Relaxed structures from a DFT study of a vacancy of Si in TiSi2 (Fddd)

They can include metastable forms and reference structures, such as a clean host or a free molecule. Learned potentials proposed many of the starting structures, and made any amorphous part.

A periodic cell (Si63Ti32), relaxed in PBEsol:
95
Lattice="0 8.1787 -8.4994 0 -8.1787 -8.4994 -9.5211 8.1787 0" pbc="T T T"
Si -1.191 -0.723 -14.875
Ti -1.191 2.027 -14.875
Si -3.508 3.42 -14.895
Si -5.952 4.792 -14.872
Ti -8.332 6.131 -14.876
Si -8.338 8.902 -14.877
Si -2.384 -1.336 -12.752
Ti -0.004 -0.001 -12.751
Si -4.741 2.76 -12.762
Si -0.021 2.778 -12.762
Ti -2.359 4.114 -12.764
Ti -4.762 8.173 -12.752
Si -7.145 9.51 -12.752
Si -0.001 -2.754 -12.749
Si -2.379 1.337 -12.748
Ti -7.144 4.093 -12.746
Si -4.767 5.428 -12.748
Si -7.148 6.85 -12.749
Si -1.188 -4.796 -10.632
Ti -1.192 -2.038 -10.631
Si -3.573 -0.705 -10.623
Si -5.952 0.713 -10.625
Si -1.197 0.71 -10.626
Ti -8.334 2.046 -10.625
Ti -3.569 2.046 -10.625
Si -5.952 3.373 -10.625
Si -1.195 3.383 -10.618
Si -8.337 4.8 -10.616
Si -3.567 4.8 -10.635
Ti -5.952 6.131 -10.625
Ti -1.19 6.141 -10.619
Si -8.339 7.471 -10.619
Si -3.565 7.472 -10.631
Si -5.952 8.882 -10.625
Ti -8.338 10.228 -10.632
Si -8.345 12.989 -10.636
Si -0.004 -6.842 -8.503
Si -2.362 -5.401 -8.489
Ti -0.024 -4.064 -8.486
Si -2.379 -2.769 -8.496
Si -0.021 -1.362 -8.48
Si -4.759 -1.34 -8.502
Ti -7.139 0.001 -8.502
Ti -2.38 -0.006 -8.493
Si -4.765 1.34 -8.497
Si -0.003 1.328 -8.502
Si -2.38 2.75 -8.495
Si -7.162 2.76 -8.489
Ti -4.759 4.093 -8.504
Si -7.137 5.428 -8.502
Si -2.382 5.425 -8.501
Si -4.755 6.85 -8.501
Ti -7.142 8.173 -8.499
Ti -2.378 8.178 -8.499
Si -4.759 9.511 -8.499
Si -7.145 10.929 -8.501
Ti -9.519 12.268 -8.497
Ti -4.772 12.26 -8.505
Si -7.144 13.601 -8.501
Si -9.52 15.022 -8.498
Ti -3.59 -2.046 -6.375
Si -1.191 -0.813 -6.375
Si -5.963 -0.702 -6.378
Si -3.567 0.699 -6.372
Ti -1.191 2.027 -6.375
Ti -5.964 2.053 -6.376
Si -8.396 3.42 -6.355
Si -3.571 3.377 -6.377
Si -5.951 4.791 -6.379
Si -1.191 4.795 -6.375
Ti -8.313 6.133 -6.375
Ti -3.572 6.131 -6.374
Si -5.941 7.476 -6.373
Si -8.336 8.878 -6.379
Si -3.566 8.902 -6.374
Ti -5.94 10.232 -6.375
Si -8.332 11.555 -6.374
Si -0.003 -2.769 -4.255
Si -2.362 -1.362 -4.271
Ti -0.002 -0.006 -4.258
Si -0.002 2.75 -4.256
Ti -2.385 4.089 -4.254
Si -7.139 9.518 -4.254
Si -2.379 1.327 -4.249
Si -4.759 2.75 -4.25
Ti -7.132 4.081 -4.246
Si -4.76 5.423 -4.25
Si -7.144 6.838 -4.249
Ti -4.765 8.179 -4.248
Si -1.185 0.711 -2.125
Ti -3.566 2.05 -2.119
Si -5.952 3.386 -2.126
Si -3.558 4.81 -2.114
Ti -5.952 6.141 -2.125
Si -8.331 7.474 -2.128
